Relaxed point defects in Mg5Te4Se (P3m1)

Each is one defect in a periodic cell, named by the atoms that it adds and removes. Nearby atoms may have rearranged, and its site needn't be the most stable one. Unless it was free, the lattice is the bulk crystal's, which may come from another functional.

Ga in place of one Mg atom (GaMg39Se8Te32, charge -1), relaxed in HSE06:
80
Lattice="8.9805 0 0 4.4902 7.7773 0 0 0 36.4915" pbc="T T T"
Mg 2.31 3.933 0.03
Se 6.74 6.522 0.636
Se 4.539 2.582 0.688
Se 9.012 2.645 0.656
Se 11.26 6.547 0.664
Mg 4.494 2.561 3.219
Mg 8.967 2.593 3.189
Mg 6.706 6.478 3.175
Mg 11.225 6.494 3.198
Te 8.971 0.005 4.214
Te 6.722 3.889 4.207
Te 11.221 3.885 4.185
Te 8.957 7.744 4.205
Mg 0.02 0.02 6.981
Mg 4.507 0.012 6.968
Mg 2.266 3.908 6.955
Mg 6.754 3.91 6.975
Se 4.511 2.609 7.632
Se 9.007 2.62 7.633
Se 6.759 6.505 7.642
Se 11.246 6.501 7.636
Mg 4.483 2.58 10.186
Mg 8.982 2.595 10.186
Mg 6.74 6.483 10.194
Mg 11.214 6.476 10.19
Te 2.242 3.882 11.175
Te 6.726 3.882 11.153
Te 8.976 7.772 11.195
Te 13.462 7.773 11.152
Mg 0.02 0.021 13.941
Mg 6.748 3.918 13.944
Mg 4.515 0.028 13.998
Mg 2.27 3.917 13.968
Te 4.517 2.631 14.92
Te 8.997 2.618 14.878
Te 6.748 6.505 14.903
Te 11.262 6.508 14.918
Mg 4.486 2.607 17.731
Mg 8.955 2.572 17.676
Mg 6.689 6.453 17.714
Mg 11.244 6.463 17.729
Te 11.188 3.861 18.631
Te 8.957 7.756 18.551
Te 8.968 0.005 18.688
Te 6.738 3.869 18.681
Mg 8.971 7.768 21.346
Mg 8.989 0.118 21.53
Mg 6.844 3.836 21.517
Mg 11.118 3.826 21.461
Te 4.486 2.589 22.236
Te 11.219 6.477 22.248
Te 6.751 6.486 22.317
Te 8.996 2.605 22.677
Mg 4.421 2.506 25.022
Mg 11.117 6.424 25.031
Mg 6.775 6.459 25.095
Mg 8.92 2.51 26.009
Te 6.55 3.896 26.003
Te 4.434 7.54 25.974
Te 2.303 3.893 26.055
Te 8.962 7.753 26.149
Mg 6.573 3.884 28.81
Mg 4.436 7.549 28.778
Mg 2.296 3.876 28.868
Te 8.925 2.498 28.986
Mg 8.971 7.744 28.982
Te 6.711 6.43 29.886
Te 4.454 2.551 30.001
Te 11.195 6.414 29.984
Ga 9.128 2.887 32.243
Mg 4.538 2.587 32.835
Mg 6.624 6.47 32.751
Mg 11.335 6.516 32.818
Te 8.983 0.249 33.622
Te 6.777 3.869 33.7
Te 8.969 7.714 33.67
Te 2.393 3.96 33.807
Mg 4.504 0.009 36.444
Mg 8.998 0.06 36.371
Mg 6.743 3.918 36.435

V in place of one Mg atom (Mg39Se8Te32V, charge +1, atomic moments summing to 1.8 μB), loosely relaxed in r2SCAN+rVV10:
80
Lattice="8.9805 0 0 4.4902 7.7773 0 0 0 36.4915" pbc="T T T"
Mg 4.495 0.005 0.076
Mg 8.983 0.029 0.073
Mg 2.252 3.896 0.088
Mg 6.755 3.884 0.077
Se 4.506 2.614 0.586
Se 9.003 2.613 0.625
Se 6.73 6.485 0.576
Se 11.25 6.492 0.586
Mg 4.485 2.596 3.184
Mg 8.976 2.589 3.22
Mg 6.718 6.47 3.177
Mg 11.229 6.473 3.183
Te 6.723 3.883 4.125
Te 11.22 3.883 4.123
Te 8.969 7.767 4.086
Te 13.462 7.767 4.126
Mg 4.499 0.007 6.939
Mg 0.01 0.007 6.966
Mg 2.256 3.898 6.964
Mg 6.744 3.898 6.964
Se 4.505 2.601 7.547
Se 6.753 6.495 7.549
Se 11.237 6.497 7.548
Se 8.996 2.606 7.55
Mg 4.477 2.577 10.129
Mg 8.967 2.58 10.132
Mg 6.725 6.47 10.131
Mg 11.209 6.47 10.13
Te 6.717 3.873 11.091
Te 11.21 3.874 11.09
Te 8.963 7.762 11.097
Te 13.453 7.761 11.09
Mg 0.012 0.015 13.898
Mg 4.502 0.016 13.901
Mg 2.256 3.904 13.898
Mg 6.746 3.905 13.899
Te 4.504 2.611 14.864
Te 8.995 2.611 14.862
Te 6.75 6.5 14.865
Te 11.24 6.499 14.863
Mg 4.473 2.576 17.658
Mg 8.967 2.579 17.657
Mg 6.724 6.47 17.659
Mg 11.207 6.468 17.657
Te 6.716 3.872 18.633
Te 11.207 3.874 18.641
Te 13.452 7.76 18.633
Te 8.962 7.762 18.653
Mg 0.013 0.009 21.411
Mg 4.508 0.016 21.435
Mg 2.263 3.906 21.42
Mg 6.742 3.906 21.411
Te 4.509 2.616 22.427
Te 8.994 2.609 22.393
Te 6.75 6.497 22.415
Te 11.25 6.497 22.426
Mg 8.968 2.579 25.149
Mg 4.482 2.586 25.195
Mg 6.713 6.46 25.182
Mg 11.226 6.467 25.194
Te 8.97 0.004 26.21
Te 6.739 3.864 26.211
Te 11.196 3.865 26.196
Te 8.962 7.757 26.152
Mg 2.271 3.906 28.948
Mg 8.982 7.776 28.898
Mg 6.738 3.919 28.965
Mg 4.518 7.765 28.965
Te 4.507 2.587 29.911
Te 11.232 6.501 29.915
Te 6.762 6.497 29.971
Te 8.998 2.604 30.102
Mg 4.487 2.474 32.655
Mg 6.72 6.47 32.726
Mg 11.144 6.527 32.661
V 9.018 2.618 32.789
Te 8.928 0.076 33.676
Te 6.766 3.799 33.676
Te 11.214 3.873 33.671
Te 8.934 7.736 33.749

V in place of one Mg atom (Mg39Se8Te32V, charge -1, atomic moments summing to 3 μB), loosely relaxed in r2SCAN+rVV10:
80
Lattice="8.9805 0 0 4.4902 7.7773 0 0 0 36.4915" pbc="T T T"
Mg 0.008 0.005 0.016
Mg 4.497 0.006 0.023
Mg 2.253 3.893 0.023
Mg 6.743 3.894 0.021
Se 4.504 2.603 0.627
Se 8.993 2.602 0.627
Se 6.747 6.491 0.627
Se 11.24 6.492 0.624
Mg 4.482 2.581 3.206
Mg 8.971 2.58 3.205
Mg 6.724 6.469 3.206
Mg 11.221 6.473 3.202
Te 6.723 3.874 4.162
Te 11.213 3.877 4.154
Te 8.969 7.76 4.155
Te 13.461 7.765 4.168
Mg 0.016 0.008 7.016
Mg 4.506 0.001 6.997
Mg 2.256 3.9 6.995
Mg 6.752 3.897 7.004
Se 4.506 2.602 7.566
Se 9.003 2.606 7.567
Se 6.757 6.494 7.568
Se 11.248 6.494 7.572
Mg 8.972 2.529 10.151
Mg 4.474 2.572 10.15
Mg 6.684 6.49 10.152
Mg 11.264 6.49 10.155
Te 6.725 3.871 11.062
Te 11.204 3.878 11.083
Te 8.972 7.744 11.079
Te 13.461 7.763 11.162
Mg 6.723 3.88 13.865
Mg 11.213 3.95 13.901
Mg 9.014 7.737 13.898
V 0.122 0.078 13.979
Te 4.475 2.584 14.835
Te 11.307 6.537 14.834
Te 8.967 2.685 14.872
Te 6.792 6.426 14.869
Mg 4.465 2.569 17.614
Mg 8.954 2.577 17.611
Mg 6.717 6.45 17.61
Mg 11.206 6.462 17.585
Te 6.7 3.857 18.64
Te 11.203 3.87 18.622
Te 8.959 7.753 18.622
Te 13.449 7.754 18.625
Mg 0.009 0.014 21.383
Mg 4.502 0.012 21.381
Mg 2.257 3.904 21.381
Mg 6.74 3.9 21.397
Te 4.499 2.605 22.398
Te 8.996 2.611 22.396
Te 6.749 6.499 22.396
Te 11.238 6.497 22.397
Mg 4.475 2.58 25.169
Mg 8.967 2.581 25.167
Mg 6.722 6.471 25.167
Mg 11.208 6.467 25.169
Te 6.718 3.876 26.164
Te 11.208 3.873 26.17
Te 8.962 7.763 26.171
Te 13.451 7.762 26.163
Mg 0.01 0.012 28.947
Mg 6.745 3.901 28.949
Mg 4.5 0.014 28.954
Mg 2.255 3.902 28.954
Te 4.504 2.61 29.935
Te 8.994 2.607 29.929
Te 6.749 6.496 29.929
Te 11.239 6.497 29.932
Mg 4.479 2.585 32.734
Mg 8.97 2.586 32.728
Mg 6.726 6.473 32.728
Mg 11.215 6.474 32.731
Te 6.722 3.879 33.693
Te 11.21 3.878 33.695
Te 8.966 7.767 33.695
Te 13.458 7.768 33.69

V in place of one Mg atom (Mg39Se8Te32V, atomic moments summing to 2.6 μB), loosely relaxed in r2SCAN+rVV10:
80
Lattice="8.9805 0 0 4.4902 7.7773 0 0 0 36.4915" pbc="T T T"
Mg 4.503 0.003 0.029
Mg 2.253 3.901 0.027
Mg 6.749 3.898 0.02
Se 4.506 2.605 0.62
Se 8.997 2.589 0.653
Se 6.736 6.502 0.653
Se 11.264 6.506 0.657
Mg 4.476 2.58 3.177
Mg 8.968 2.552 3.22
Mg 6.695 6.483 3.22
Mg 11.257 6.494 3.225
Te 6.713 3.87 4.133
Te 11.212 3.88 4.134
Te 8.97 7.76 4.13
Te 4.489 7.772 4.312
Mg 4.523 0.008 6.915
Mg 2.269 3.919 6.919
Mg 6.702 3.87 6.913
V 0.086 0.053 7.116
Se 11.287 6.519 7.543
Se 4.481 2.588 7.574
Se 8.956 2.659 7.557
Se 6.769 6.43 7.556
Mg 4.462 2.564 10.129
Mg 8.949 2.612 10.113
Mg 6.736 6.434 10.113
Mg 11.225 6.472 10.097
Te 6.696 3.859 11.116
Te 11.201 3.883 11.084
Te 8.97 7.74 11.085
Te 4.491 7.774 11.052
Mg 0.017 0.018 13.866
Mg 4.503 0.004 13.876
Mg 6.742 3.9 13.902
Mg 11.233 3.906 13.876
Te 4.496 2.601 14.847
Te 11.248 6.501 14.844
Te 8.997 2.607 14.852
Te 6.747 6.5 14.853
Mg 4.47 2.574 17.644
Mg 11.21 6.465 17.645
Mg 8.965 2.576 17.651
Mg 6.719 6.466 17.652
Te 6.713 3.868 18.621
Te 11.206 3.871 18.625
Te 8.962 7.757 18.625
Te 13.449 7.758 18.625
Mg 0.009 0.012 21.42
Mg 4.499 0.013 21.421
Mg 2.254 3.902 21.421
Mg 6.744 3.9 21.417
Te 4.502 2.609 22.391
Te 8.993 2.608 22.391
Te 6.748 6.495 22.391
Te 11.238 6.498 22.393
Mg 4.476 2.582 25.185
Mg 8.965 2.58 25.187
Mg 6.719 6.469 25.187
Mg 11.212 6.47 25.188
Te 6.716 3.875 26.158
Te 11.208 3.875 26.155
Te 8.962 7.764 26.154
Te 13.453 7.764 26.16
Mg 0.011 0.012 28.958
Mg 4.501 0.017 28.951
Mg 2.259 3.9 28.951
Mg 6.743 3.899 28.955
Te 4.503 2.608 29.939
Te 8.996 2.61 29.92
Te 6.753 6.495 29.921
Te 11.237 6.495 29.922
Mg 4.479 2.58 32.746
Mg 8.973 2.593 32.721
Mg 6.735 6.467 32.721
Mg 11.21 6.468 32.722
Te 6.725 3.877 33.705
Te 11.209 3.88 33.713
Te 8.969 7.758 33.714
Te 13.46 7.767 33.667
Mg 0.014 0.01 36.459

V in place of one Mg atom (Mg39Se8Te32V, charge +1, atomic moments summing to 1.9 μB), loosely relaxed in HSE06:
80
Lattice="8.9805 0 0 4.4902 7.7773 0 0 0 36.4915" pbc="T T T"
Se 4.503 2.602 0.62
Se 8.995 2.605 0.606
Se 6.751 6.492 0.607
Se 11.238 6.491 0.612
Mg 8.963 2.581 3.149
Mg 6.722 6.462 3.15
Mg 4.469 2.571 3.167
Mg 11.204 6.46 3.155
Te 13.451 7.759 4.142
Te 6.715 3.869 4.158
Te 11.2 3.868 4.17
Te 8.958 7.751 4.172
Mg 0.008 0.007 6.885
Mg 4.497 0.007 6.922
Mg 2.252 3.895 6.92
Mg 6.746 3.897 6.906
Se 4.507 2.606 7.597
Se 8.988 2.586 7.644
Se 6.73 6.496 7.644
Se 11.251 6.499 7.637
Mg 4.475 2.577 10.118
Mg 8.943 2.582 10.172
Mg 6.713 6.443 10.171
Mg 11.194 6.454 10.162
Te 11.204 3.856 11.137
Te 8.949 7.764 11.132
Te 6.7 3.861 11.185
Te 13.441 7.753 11.329
Mg 4.48 0.105 13.87
Mg 2.304 3.841 13.877
Mg 6.746 3.894 13.935
V 13.421 7.735 13.98
Te 9.019 2.476 14.859
Te 4.523 2.63 14.944
Te 11.251 6.507 14.855
Te 6.671 6.574 14.86
Mg 8.96 2.541 17.739
Mg 6.692 6.476 17.743
Mg 4.469 2.576 17.763
Mg 11.205 6.462 17.753
Te 6.725 3.873 18.616
Te 11.186 3.864 18.626
Te 8.948 7.748 18.625
Te 13.434 7.745 18.669
Mg 0.009 0.011 21.52
Mg 4.497 0.006 21.473
Mg 6.748 3.901 21.463
Mg 11.228 3.9 21.473
Te 4.503 2.606 22.356
Te 8.989 2.614 22.389
Te 6.753 6.488 22.387
Te 11.231 6.49 22.383
Mg 4.477 2.581 25.193
Mg 8.964 2.585 25.221
Mg 6.723 6.467 25.22
Mg 11.206 6.467 25.217
Te 6.712 3.872 26.131
Te 11.214 3.872 26.126
Te 8.962 7.77 26.126
Te 13.452 7.763 26.125
Mg 0.011 0.014 28.946
Mg 4.501 0.015 28.946
Mg 2.257 3.901 28.946
Mg 6.745 3.901 28.95
Te 4.503 2.608 29.893
Te 8.995 2.609 29.89
Te 6.75 6.498 29.89
Te 11.24 6.497 29.889
Mg 4.472 2.575 32.691
Mg 8.962 2.575 32.69
Mg 6.717 6.464 32.69
Mg 11.209 6.464 32.688
Te 8.96 7.757 33.65
Te 6.714 3.869 33.652
Te 11.204 3.869 33.65
Te 13.449 7.758 33.652
Mg 0.009 0.007 36.431
Mg 4.501 0.008 36.427
Mg 2.256 3.896 36.428
Mg 6.743 3.895 36.43

V in place of one Mg atom (Mg39Se8Te32V, atomic moments summing to 2.6 μB), relaxed in HSE06:
80
Lattice="8.9805 0 0 4.4902 7.7773 0 0 0 36.4915" pbc="T T T"
Se 4.499 2.6 0.634
Se 8.99 2.603 0.623
Se 6.747 6.489 0.624
Se 11.234 6.488 0.625
Mg 4.469 2.572 3.202
Mg 8.961 2.582 3.188
Mg 6.722 6.46 3.189
Mg 11.203 6.461 3.19
Te 6.713 3.868 4.173
Te 11.2 3.87 4.178
Te 8.958 7.752 4.178
Te 13.45 7.76 4.151
Mg 0.006 0.009 6.937
Mg 4.495 0.004 6.971
Mg 6.742 3.898 6.967
Mg 11.227 3.899 6.97
Se 4.498 2.604 7.592
Se 8.989 2.594 7.618
Se 6.735 6.498 7.617
Se 11.246 6.499 7.622
Mg 4.46 2.573 10.148
Mg 8.957 2.537 10.182
Mg 6.677 6.484 10.181
Mg 11.231 6.481 10.187
Te 6.705 3.867 11.103
Te 11.194 3.869 11.122
Te 8.951 7.755 11.119
Te 13.446 7.758 11.258
Mg 6.677 3.85 13.868
Mg 11.234 3.937 13.906
Mg 9.015 7.771 13.904
V 0.13 0.072 14.039
Te 11.323 6.548 14.828
Te 4.461 2.582 14.882
Te 8.951 2.688 14.873
Te 6.796 6.403 14.87
Mg 11.205 6.46 17.624
Mg 4.453 2.56 17.679
Mg 8.945 2.582 17.667
Mg 6.716 6.436 17.667
Te 6.693 3.852 18.647
Te 11.191 3.875 18.622
Te 8.957 7.737 18.621
Te 13.447 7.753 18.61
Mg 0.007 0.008 21.418
Mg 4.497 0.004 21.419
Mg 6.738 3.894 21.442
Mg 11.229 3.901 21.42
Te 4.491 2.598 22.382
Te 8.992 2.6 22.387
Te 6.744 6.494 22.385
Te 11.236 6.493 22.383
Mg 4.468 2.576 25.18
Mg 8.962 2.576 25.188
Mg 6.717 6.466 25.186
Mg 11.205 6.466 25.184
Te 6.711 3.87 26.139
Te 11.204 3.872 26.142
Te 8.958 7.761 26.141
Te 13.449 7.758 26.141
Mg 0.009 0.011 28.943
Mg 4.499 0.012 28.943
Mg 2.254 3.901 28.943
Mg 6.744 3.9 28.941
Te 4.502 2.606 29.906
Te 8.991 2.606 29.907
Te 6.747 6.494 29.907
Te 11.237 6.495 29.908
Mg 4.47 2.573 32.707
Mg 8.96 2.572 32.709
Mg 6.714 6.461 32.709
Mg 11.206 6.462 32.708
Te 6.711 3.866 33.677
Te 11.202 3.866 33.675
Te 8.956 7.756 33.675
Te 13.447 7.755 33.68
Mg 0.005 0.005 36.476
Mg 4.496 0.005 36.469
Mg 2.252 3.892 36.469
Mg 6.739 3.892 36.472

V in place of one Mg atom (Mg39Se8Te32V, charge -1, atomic moments summing to 3 μB), relaxed in HSE06:
80
Lattice="8.9805 0 0 4.4902 7.7773 0 0 0 36.4915" pbc="T T T"
Mg 0.013 0.008 0.01
Mg 4.501 0.004 0.028
Mg 2.254 3.897 0.028
Mg 6.75 3.898 0.022
Se 4.507 2.604 0.62
Se 8.995 2.597 0.648
Se 6.745 6.494 0.647
Se 11.248 6.495 0.64
Mg 4.48 2.578 3.196
Mg 8.964 2.551 3.233
Mg 6.698 6.473 3.233
Mg 11.234 6.477 3.224
Te 11.213 3.868 4.134
Te 8.964 7.761 4.132
Te 6.715 3.866 4.154
Te 13.451 7.757 4.245
Mg 4.504 0.009 6.964
Mg 2.262 3.895 6.966
Mg 6.746 3.893 6.985
Mg 0.009 0.004 7.143
Se 9.002 2.638 7.542
Se 6.786 6.477 7.545
Se 4.504 2.6 7.59
Se 11.206 6.471 7.557
Mg 8.967 2.598 10.135
Mg 6.741 6.452 10.137
Mg 4.471 2.572 10.193
Mg 11.169 6.44 10.151
Te 13.44 7.75 10.874
Te 6.721 3.87 11.106
Te 11.2 3.863 11.14
Te 8.954 7.754 11.145
V 0.078 0.05 13.672
Mg 6.807 3.936 13.957
Mg 11.199 3.949 13.986
Mg 9.012 7.736 13.988
Te 4.519 2.617 14.832
Te 11.34 6.557 14.822
Te 9.002 2.562 14.857
Te 6.713 6.525 14.858
Mg 4.472 2.577 17.603
Mg 8.963 2.577 17.601
Mg 6.72 6.464 17.603
Mg 11.215 6.47 17.572
Te 6.712 3.868 18.631
Te 11.208 3.879 18.62
Te 8.968 7.76 18.621
Te 13.451 7.76 18.628
Mg 0.019 0.021 21.379
Mg 4.514 0.027 21.384
Mg 2.269 3.914 21.382
Mg 6.752 3.909 21.39
Te 4.511 2.618 22.407
Te 9.006 2.617 22.394
Te 6.76 6.508 22.395
Te 11.248 6.506 22.401
Mg 4.469 2.574 25.178
Mg 8.962 2.572 25.164
Mg 6.716 6.461 25.164
Mg 11.207 6.464 25.17
Te 6.716 3.868 26.168
Te 11.2 3.871 26.171
Te 8.958 7.755 26.171
Te 13.452 7.757 26.168
Mg 0.017 0.019 28.951
Mg 4.506 0.018 28.952
Mg 2.261 3.908 28.953
Mg 6.752 3.907 28.951
Te 4.508 2.613 29.939
Te 8.999 2.613 29.936
Te 6.754 6.501 29.937
Te 11.244 6.502 29.938
Mg 4.468 2.573 32.737
Mg 8.96 2.575 32.732
Mg 6.716 6.461 32.732
Mg 11.202 6.46 32.734
Te 6.713 3.867 33.702
Te 11.2 3.868 33.706
Te 8.956 7.755 33.706
Te 13.447 7.755 33.693

In in place of one Mg atom (InMg39Se8Te32, charge -1), relaxed in r2SCAN+rVV10:
80
Lattice="8.9805 0 0 4.4902 7.7773 0 0 0 36.4915" pbc="T T T"
Mg 6.785 3.947 0.04
Mg 4.524 0.043 0.073
Mg 11.251 3.945 0.077
Se 4.541 2.656 0.568
Se 6.755 6.545 0.646
Se 11.291 6.556 0.624
Se 9.016 2.629 0.655
Mg 4.526 2.654 3.128
Mg 8.991 2.579 3.245
Mg 6.69 6.562 3.231
Mg 11.317 6.578 3.204
Te 4.512 0.061 4.035
Te 2.277 3.945 4.031
Te 6.74 3.941 4.098
Te 8.996 0.05 4.345
Mg 4.559 0.126 6.848
Mg 11.297 4.048 6.84
Mg 6.767 4.035 6.903
Mg 9.049 0.169 7.369
Se 9.05 2.886 7.4
Se 6.904 6.582 7.475
Se 11.2 6.575 7.504
Se 4.532 2.72 7.564
Mg 9.036 2.945 9.967
Mg 6.896 6.597 10.053
Mg 11.218 6.6 10.086
Mg 4.495 2.713 10.158
Te 9.06 0.247 10.311
Te 6.752 4.032 11.094
Te 4.552 0.134 11.23
Te 11.252 4.049 11.195
In 4.23 6.755 13.373
Mg 6.847 3.741 13.961
Mg 10.945 3.727 14.023
Mg 4.373 0.024 14.063
Te 8.896 2.01 14.693
Te 4.405 2.671 14.909
Te 6.766 6.311 14.973
Te 10.79 6.224 15.18
Mg 8.948 2.336 17.47
Mg 4.442 2.547 17.679
Mg 6.751 6.32 17.703
Mg 11.055 6.336 17.871
Te 6.774 3.697 18.635
Te 11.105 3.69 18.701
Te 4.438 7.569 18.656
Te 8.863 7.768 18.791
Mg 6.776 3.832 21.403
Mg 4.5 7.717 21.407
Mg 4.468 0.022 21.534
Mg 11.19 3.829 21.457
Te 6.738 6.42 22.449
Te 11.22 6.447 22.428
Te 8.979 2.514 22.473
Te 4.503 2.632 22.47
Mg 4.489 2.598 25.24
Mg 8.967 2.562 25.244
Mg 6.725 6.453 25.221
Mg 11.222 6.469 25.201
Te 6.733 3.873 26.243
Te 11.208 3.879 26.209
Te 4.482 7.743 26.226
Te 8.971 7.766 26.195
Mg 0.019 0.015 29.01
Mg 4.514 0.03 28.982
Mg 2.271 3.917 28.993
Mg 6.756 3.908 29.025
Te 4.509 2.617 29.987
Te 9.016 2.617 29.965
Te 6.769 6.512 29.965
Te 11.241 6.509 29.974
Mg 4.493 2.605 32.793
Mg 8.999 2.617 32.759
Mg 6.759 6.496 32.76
Mg 11.222 6.491 32.772
Te 0.009 0.013 33.678
Te 4.495 0.009 33.744
Te 6.75 3.904 33.714
Te 11.225 3.905 33.745
Mg 0.04 0.056 36.477

In in place of one Mg atom (InMg89Se18Te72, charge +1), relaxed in r2SCAN+rVV10:
180
Lattice="13.4707 0 0 6.7354 11.666 0 0 0 36.4915" pbc="T T T"
Mg 0.005 0.003 0.133
Mg 4.497 0.003 0.054
Mg 8.985 0.005 0.054
Mg 6.735 3.899 0.055
Mg 11.231 3.892 0.133
Mg 15.709 3.888 0.131
Mg 4.497 7.774 0.056
Mg 8.981 7.778 0.057
Mg 13.475 7.786 0.053
Se 4.49 2.6 0.664
Se 8.985 2.602 0.664
Se 13.47 2.593 0.686
Se 6.741 6.487 0.667
Se 11.231 6.485 0.666
Se 15.719 6.481 0.665
Se 8.985 10.374 0.666
Se 13.479 10.377 0.665
Se 17.97 10.372 0.664
Mg 4.489 2.584 3.243
Mg 8.967 2.585 3.243
Mg 6.728 6.475 3.239
Mg 11.221 6.484 3.245
Mg 15.709 6.482 3.244
Mg 8.983 10.36 3.245
Mg 13.466 10.366 3.239
Mg 17.949 10.359 3.243
Mg 13.461 2.584 3.276
Te 2.242 3.885 4.196
Te 6.727 3.885 4.203
Te 11.21 3.888 4.198
Te 8.972 7.769 4.203
Te 13.466 7.775 4.204
Te 17.955 7.77 4.204
Te 6.729 11.649 4.198
Te 11.222 11.66 4.205
Te 15.71 11.661 4.202
Mg 0.004 0.001 7.016
Mg 4.496 0.004 7.014
Mg 8.984 0.004 7.013
Mg 2.251 3.894 7.014
Mg 6.739 3.893 7.013
Mg 11.227 3.894 7.016
Mg 4.495 7.781 7.014
Mg 8.984 7.781 7.013
Mg 13.475 7.782 7.014
Se 4.495 2.598 7.624
Se 8.986 2.597 7.624
Se 13.476 2.597 7.62
Se 6.741 6.486 7.624
Se 11.231 6.486 7.624
Se 15.721 6.486 7.624
Se 8.986 10.375 7.624
Se 13.477 10.375 7.625
Se 17.966 10.375 7.624
Mg 4.484 2.586 10.192
Mg 8.973 2.586 10.193
Mg 13.464 2.586 10.191
Mg 6.728 6.475 10.192
Mg 11.218 6.476 10.192
Mg 15.709 6.475 10.192
Mg 8.974 10.363 10.192
Mg 13.464 10.364 10.192
Mg 17.953 10.363 10.193
Te 6.729 3.883 11.16
Te 11.219 3.883 11.158
Te 15.709 3.883 11.158
Te 8.973 7.771 11.161
Te 13.464 7.772 11.16
Te 17.954 7.772 11.16
Te 11.219 11.66 11.159
Te 15.708 11.66 11.161
Te 20.199 11.66 11.158
Mg 0.007 0.006 13.955
Mg 4.498 0.007 13.956
Mg 8.988 0.007 13.956
Mg 2.253 3.895 13.955
Mg 6.743 3.895 13.956
Mg 11.233 3.895 13.955
Mg 4.498 7.784 13.956
Mg 8.988 7.784 13.957
Mg 13.478 7.784 13.956
Te 4.498 2.599 14.917
Te 8.988 2.599 14.917
Te 13.478 2.599 14.916
Te 6.743 6.488 14.918
Te 11.233 6.488 14.917
Te 15.723 6.488 14.917
Te 8.988 10.377 14.917
Te 13.478 10.377 14.918
Te 17.969 10.376 14.917
Mg 4.482 2.583 17.708
Mg 8.97 2.583 17.708
Mg 13.461 2.583 17.707
Mg 6.726 6.472 17.708
Mg 11.216 6.474 17.708
Mg 15.706 6.473 17.708
Mg 8.972 10.361 17.708
Mg 13.462 10.362 17.709
Mg 17.951 10.36 17.707
Te 6.727 3.88 18.678
Te 11.215 3.881 18.674
Te 15.707 3.88 18.674
Te 8.971 7.769 18.677
Te 13.462 7.77 18.678
Te 17.952 7.769 18.677
Te 11.217 11.658 18.678
Te 15.707 11.658 18.678
Te 20.197 11.657 18.674
Mg 0.009 0.005 21.456
Mg 4.5 0.009 21.46
Mg 8.989 0.009 21.46
Mg 2.259 3.899 21.455
Mg 6.744 3.898 21.46
Mg 11.232 3.898 21.455
Mg 4.499 7.785 21.46
Mg 8.989 7.785 21.46
Mg 13.48 7.786 21.46
Te 4.499 2.602 22.437
Te 8.99 2.602 22.436
Te 13.482 2.602 22.427
Te 6.744 6.489 22.435
Te 11.235 6.489 22.435
Te 15.725 6.488 22.437
Te 8.99 10.378 22.435
Te 13.48 10.379 22.435
Te 17.97 10.378 22.436
Mg 4.483 2.583 25.214
Mg 8.969 2.583 25.213
Mg 13.462 2.582 25.202
Mg 6.725 6.471 25.213
Mg 11.218 6.475 25.213
Mg 15.707 6.473 25.215
Mg 8.976 10.359 25.213
Mg 13.464 10.362 25.212
Mg 17.95 10.358 25.213
Te 6.726 3.879 26.2
Te 11.222 3.876 26.201
Te 15.7 3.875 26.204
Te 8.971 7.767 26.196
Te 13.463 7.77 26.194
Te 17.952 7.767 26.199
Te 11.218 11.658 26.194
Te 15.709 11.658 26.195
Te 20.199 11.66 26.201
Mg 4.51 0.005 28.97
Mg 8.987 0.005 28.972
Mg 2.299 3.921 28.974
Mg 6.742 3.899 28.979
Mg 11.184 3.925 28.971
Mg 4.501 7.778 28.978
Mg 8.984 7.779 28.973
Mg 13.482 7.796 28.969
Mg 6.746 11.61 28.971
Te 4.5 2.593 29.971
Te 8.985 2.596 29.97
Te 13.475 2.592 29.951
Te 6.745 6.488 29.964
Te 11.24 6.499 29.962
Te 15.718 6.491 29.969
Te 9.002 10.373 29.962
Te 13.483 10.38 29.971
Te 17.964 10.372 29.969
Mg 4.507 2.558 32.746
Mg 8.934 2.568 32.744
Mg 6.726 6.472 32.746
Mg 11.23 6.534 32.733
Mg 15.694 6.513 32.743
Mg 9.032 10.338 32.733
Mg 17.916 10.334 32.742
In 13.447 2.571 32.762
Mg 13.478 10.374 32.755
Te 8.986 0 33.739
Te 6.718 3.889 33.738
Te 4.484 7.756 33.739
Te 8.966 7.763 33.738
Te 13.464 7.785 33.739
Te 11.227 11.655 33.739
Te 11.197 3.91 33.754
Te 15.711 3.887 33.754
Te 6.74 11.617 33.753
